Relaxed structures: amorphous Sn68In18Zn14 oxide

A learned potential made each cell by melting and quenching, and DFT then relaxed it at 0 K.

A cell of the glass, with its volume free (In6O62Sn24Zn5), relaxed in r2SCAN+rVV10:
97
Lattice="10.7552 0 0 0 10.7552 0 0 0 10.7552" pbc="T T T"
Zn 2.093 10.58 0.061
O 7.631 8.914 0.199
O 10.124 6.487 0.569
Sn 7.34 4.183 0.736
O 1.952 6.706 0.837
In 9.965 2.203 0.86
O 7.2 6.19 0.881
Sn 4.933 1.083 1.112
O 3.733 10.097 1.208
O 9.311 0.249 1.275
O 2.367 3.672 1.403
O 4.431 5.374 1.354
O 5.95 2.965 1.479
Zn 0.352 7.828 1.495
O 1.191 9.67 1.667
Sn 5.619 6.968 1.933
Sn 7.751 9.809 1.996
O 8.931 3.676 2.067
O 6.293 0.315 2.236
Sn 2.534 5.644 2.426
O 9.612 8.659 2.551
Sn 2.857 9.016 2.635
O 3.762 1.605 2.824
O 0.374 1.781 2.777
O 3.871 7.347 2.929
O 6.694 8.32 2.864
Sn 10.5 10.631 2.866
Sn 2.085 2.822 3.214
Zn 5.347 3.728 3.163
O 0.942 4.561 3.341
O 6.263 5.515 3.268
O 1.357 7.429 3.331
O 8.589 0.016 3.692
O 3.574 4.498 3.807
Sn 9.748 4.069 3.9
O 9.307 6.066 3.968
Sn 10.318 7.799 4.293
O 3.286 9.869 4.376
O 0.371 9.752 4.563
O 5.568 2.447 4.714
Sn 4.224 0.984 4.759
O 7.879 4.042 4.813
Sn 7.391 6.148 4.792
O 2.439 2.055 5.04
O 8.358 8.17 5.15
O 5.858 10.371 5.104
O 10.52 3.131 5.413
Sn 7.789 10.175 5.353
O 5.585 6.965 5.472
In 4.156 5.417 5.731
In 4.781 8.81 5.882
O 8.253 1.239 6.173
Sn 6.91 2.832 6.164
O 0.054 7.57 6.234
In 1.802 9.881 6.158
O 2.309 5.036 6.393
O 3.609 0.256 6.585
In 1.428 3.14 6.637
O 5.815 4.529 6.564
O 8.129 6.052 6.716
O 2.975 8.175 6.709
Zn 1.514 6.602 7.13
O 8.366 9.626 7.227
Sn 9.106 7.717 7.336
O 0.41 10.406 7.475
O 5.75 1.813 7.624
Sn 9.588 0.699 7.68
O 7.828 3.528 7.832
O 5.284 9.296 7.927
O 10.56 2.416 8.021
Sn 6.698 5.512 8.139
O 2.579 2.358 8.248
O 0.091 5.379 8.181
O 4.688 6.337 8.226
Sn 4.112 0.956 8.482
O 7.312 7.528 8.678
Sn 9.561 3.938 8.799
Sn 3.763 8.262 8.806
O 1.987 7.316 8.942
O 9.943 7.901 9.113
In 6.966 9.715 9.106
O 8.365 0.56 9.184
Zn 6.981 1.995 9.184
O 2.994 10.108 9.167
O 8.341 5.356 9.532
O 2.575 4.776 9.647
O 5.922 4.444 9.778
O 5.733 0.521 9.961
Sn 0.864 6 9.986
Sn 4.298 5.587 10.128
Sn 2.029 2.913 10.213
O 8.368 2.883 10.349
O 0.171 3.93 10.399
Sn 8.512 7.205 10.384
O 3.713 1.834 10.45
O 4.662 7.554 10.591
O 0.913 1.339 10.703

A cell of the glass, with its volume free (In6O62Sn24Zn5), relaxed in r2SCAN+rVV10:
97
Lattice="10.6671 0 0 0 10.6671 0 0 0 10.6671" pbc="T T T"
O 3.525 0.789 0.041
Sn 10.159 1.768 0.125
O 4.736 3.767 0.155
Sn 8.62 5.43 0.235
O 1.033 8.484 0.256
Sn 2.112 10.104 0.605
O 10.172 3.886 0.678
Sn 6.966 8.603 0.749
O 9.819 6.911 0.93
Sn 3.239 2.547 1
Sn 4.272 5.699 1.16
O 1.247 2.041 1.406
O 6.71 2.318 1.539
O 5.573 7.294 1.508
Sn 1.146 6.988 1.564
O 9.281 0.969 1.678
O 5.648 9.861 1.752
O 2.672 4.32 1.9
O 3.106 7.091 2.022
O 7.942 5.532 2.154
O 2.752 9.685 2.431
Sn 0.7 3.769 2.473
O 8.146 8.624 2.467
Zn 5.818 0.935 2.698
O 4.136 2.022 2.718
O 5.081 4.826 2.738
Zn 8.129 2.478 2.764
O 0.269 8.438 2.923
Sn 4.516 8.576 2.895
O 0.494 5.709 2.978
Sn 9.162 10.239 3.109
In 9.362 6.938 3.174
O 9.671 3.402 3.45
Sn 6.685 5.46 3.715
O 0.288 0.217 3.764
O 7.701 0.803 3.806
In 3.726 3.71 4.003
O 1.645 3.143 4.157
O 5.819 7.442 4.211
Sn 1.567 9.281 4.336
O 7.214 3.517 4.527
O 3.314 8.237 4.551
O 5.4 10.134 4.586
O 2.662 0.392 4.69
O 8.388 5.977 4.744
O 2.905 5.445 5.087
O 8.841 9.442 5.1
Sn 0.979 1.542 5.153
O 5.401 5.147 5.247
Sn 9.068 3.955 5.313
O 0.452 7.597 5.407
O 4.725 2.52 5.587
Zn 8.268 0.796 5.73
In 6.871 8.84 5.683
Sn 4.273 0.58 5.795
O 9.734 2.06 5.833
Sn 4.302 6.829 5.781
Sn 1.405 6.002 6.246
O 0.843 10.093 6.229
O 10.396 4.995 6.419
Sn 6.029 3.767 6.578
O 1.894 2.032 6.832
Sn 10.035 8.768 6.753
O 5.486 7.941 6.947
O 6.947 0.084 6.996
O 7.905 4.229 7.019
O 2.758 7.313 7.072
O 8.301 7.739 7.17
Zn 8.881 5.918 7.53
O 5.053 5.382 7.608
O 3.742 10.633 7.561
O 9.549 10.453 7.881
In 0.8 0.842 8.05
O 2.038 5.016 8.007
O 5.339 2.926 8.338
O 0.243 7.886 8.37
In 6.017 6.963 8.748
Sn 3.893 4.317 8.896
Sn 7.798 10.659 8.87
O 0.012 2.583 9.003
In 2.205 7.409 9.109
O 9.739 5.452 9.184
Sn 4.569 10.35 9.287
Sn 0.732 4.373 9.449
O 6.058 8.997 9.48
O 6.099 0.817 9.737
O 8.368 1.759 9.742
O 2.462 3.267 9.847
O 4.183 6.208 9.85
O 7.176 4.51 9.936
O 3.255 9.027 9.921
Zn 9.902 8.261 10.029
O 0.703 0.252 10.078
O 7.546 7.045 10.179
Sn 6.562 2.704 10.279
O 8.5 9.572 10.424
O 1.605 5.901 10.535

A cell of the glass, with its volume free (In6O62Sn24Zn5), relaxed in r2SCAN+rVV10:
97
Lattice="10.5487 0 0 0 10.5487 0 0 0 10.5487" pbc="T T T"
O 3.566 1.283 0.21
O 2.25 4.169 0.394
O 8.108 3.754 0.529
Sn 1.046 8.133 0.511
Sn 8.781 5.647 0.712
O 2.617 6.86 0.668
O 10.515 9.866 0.791
Sn 4.934 2.507 1.028
Sn 9.497 2.554 1.241
Sn 4.066 10.103 1.328
O 8.313 0.878 1.36
O 9.947 7.203 1.422
O 7.574 8.979 1.398
O 0.845 1.973 1.557
O 4.545 5.474 1.824
O 5.634 0.706 1.898
O 10.197 4.461 2.072
O 4.749 8.372 2.051
O 6.28 3.204 2.348
Sn 1.698 3.728 2.26
Sn 9.199 9.678 2.384
O 3.585 2.89 2.509
O 7.491 5.8 2.461
O 1.624 8.246 2.494
Sn 3.425 6.973 2.68
O 3.037 0.187 2.964
In 6.656 7.886 2.986
O 2.014 5.562 3.128
Sn 7.007 1.5 3.152
O 8.839 2.502 3.299
In 0.245 6.659 3.308
Sn 5.675 4.767 3.46
Zn 8.65 4.476 3.691
O 8.735 7.936 3.725
O 0.019 10.442 3.651
O 7.846 10.42 3.878
O 1.473 2.877 4.065
O 5.234 6.622 4.061
Sn 1.78 9.53 4.094
Sn 3.452 2.02 4.382
O 3.209 8.089 4.449
Zn 9.79 1.335 4.669
O 5.59 1.565 4.693
O 4.336 3.994 4.783
O 7.068 4.134 4.838
O 9.859 5.516 4.843
O 6.039 8.894 4.906
O 0.576 8.039 5.028
O 2.506 0.328 5.399
In 0.782 4.026 5.662
Sn 9.118 7.468 5.659
Sn 4.62 7.772 5.837
O 8.173 1.489 5.901
O 2.16 5.548 5.986
Sn 6.998 10.299 5.958
O 0.186 1.913 6.266
O 2.873 2.696 6.318
Sn 6.622 2.811 6.306
O 8.668 9.3 6.535
Sn 3.744 4.602 6.739
O 7.742 6.482 6.809
Zn 1.438 7.173 6.801
O 5.086 6.118 6.876
Sn 1.861 1.092 7.144
O 6.089 0.974 7.246
O 3.049 8.111 7.199
O 10.129 7.212 7.347
O 5.628 8.716 7.481
O 5.153 3.419 7.566
O 10.535 4.147 7.57
O 7.869 3.459 7.81
In 9.357 1.974 7.923
O 3.43 0.132 8.046
Zn 9.122 5.466 8.06
O 0.473 0.139 8.279
Sn 6.571 7.095 8.356
Sn 9.616 9.102 8.425
O 2.791 5.076 8.587
In 4.625 1.667 8.689
O 2.115 2.293 8.805
Sn 3.936 8.882 8.827
O 8.56 0.297 8.975
O 0.655 8.176 9.187
Sn 1.077 4.053 9.272
O 7.85 8.455 9.28
Zn 6.927 3.723 9.504
O 4.828 7.076 9.511
O 7.503 5.751 9.557
O 10.27 2.471 9.837
O 10.224 5.428 9.835
O 6.277 1.724 10.056
O 5.266 9.753 10.14
O 5.021 3.93 10.169
In 1.347 0.869 10.32
Sn 3.796 5.501 10.351
Sn 7.194 10.335 10.359
O 2.636 9.45 10.495

A cell of the glass, with its volume free (In6O62Sn24Zn5), relaxed in r2SCAN+rVV10:
97
Lattice="10.7018 0 0 0 10.7018 0 0 0 10.7018" pbc="T T T"
O 4.012 4.385 0.049
Sn 0.538 5.459 0.167
O 6.754 5.994 0.173
O 10.2 7.143 0.419
O 10.323 2.175 0.632
Sn 6.001 8.116 0.585
O 8 8.224 0.555
In 3.665 0.277 0.695
O 6.864 3.25 0.688
O 2.281 1.893 0.793
O 2.188 6.294 1.306
O 2.921 9.143 1.301
O 5.541 9.962 1.395
In 6.617 1.155 1.525
O 10.05 9.617 1.562
Sn 3.603 3.375 1.686
O 4.685 1.742 1.785
Zn 6.901 4.935 1.922
O 0.315 4.745 2.05
Sn 9.261 7.789 2.091
Sn 0.362 2.757 2.412
O 5.443 7.578 2.467
O 8.381 1.335 2.557
O 4.911 4.608 2.585
O 7.874 6.481 2.916
Sn 3.961 8.901 3
O 0.624 0.939 3.171
O 2.22 3.303 3.192
Sn 1.507 6.203 3.165
Sn 9.598 10.578 3.248
O 8.172 9.098 3.309
O 10.427 6.991 3.461
O 3.218 0.035 3.665
O 7.247 4.069 3.696
O 9.74 3.291 3.798
Zn 9.214 5.196 3.796
O 2.785 7.574 4.011
O 6.23 1.461 4.172
Sn 6.811 7.906 4.222
Sn 8.028 2.343 4.423
Sn 5.433 4.634 4.497
O 5.307 9.348 4.474
O 0.132 9.459 4.479
O 0.948 5.155 4.801
Sn 1.512 0.144 4.916
Sn 4.748 0.547 5.101
O 9.038 0.637 5.11
O 3.548 4.964 5.083
O 5.633 6.551 5.071
Sn 2.163 3.54 5.366
O 3.84 2.396 5.493
Zn 3.679 6.866 5.597
O 9.004 5.597 5.695
O 0.93 1.933 5.761
O 7.66 8.217 5.991
O 3.065 10.422 6.139
O 6.276 3.974 6.156
In 9.448 9.051 6.155
O 8.657 2.897 6.341
Sn 0.092 5.772 6.616
O 0.458 7.711 6.78
Sn 9.823 1.358 6.949
O 0.278 10.322 6.997
O 5.404 1.061 7.107
Zn 4.944 2.919 7.116
O 1.552 4.468 7.146
Sn 7.884 4.675 7.134
O 5.148 9.399 7.435
O 3.75 6.777 7.475
O 8.375 0.039 7.691
Sn 3.57 0.006 8.056
O 9.531 5.5 8.191
Sn 5.413 7.584 8.189
O 4.666 4.308 8.333
O 6.99 6.264 8.264
O 2.483 1.613 8.463
Sn 0.757 8.813 8.524
Sn 6.564 10.652 8.517
O 10.131 2.301 8.669
O 7.278 3.549 8.743
In 2.827 5.141 8.716
O 9.485 8.392 8.895
O 2.642 9.183 8.978
O 1.482 6.734 9.402
O 6.674 8.782 9.356
O 4.826 0.421 9.609
Sn 8.586 6.655 9.73
O 0.406 10.532 9.742
Sn 1.062 1.899 9.823
O 1.445 3.977 9.916
Sn 5.849 4.384 9.951
O 4.582 7.351 10.075
In 8.671 2.868 10.196
O 7.656 0.735 10.279
In 9.197 9.992 10.362
O 9.242 4.872 10.629
Zn 2.748 7.72 10.67
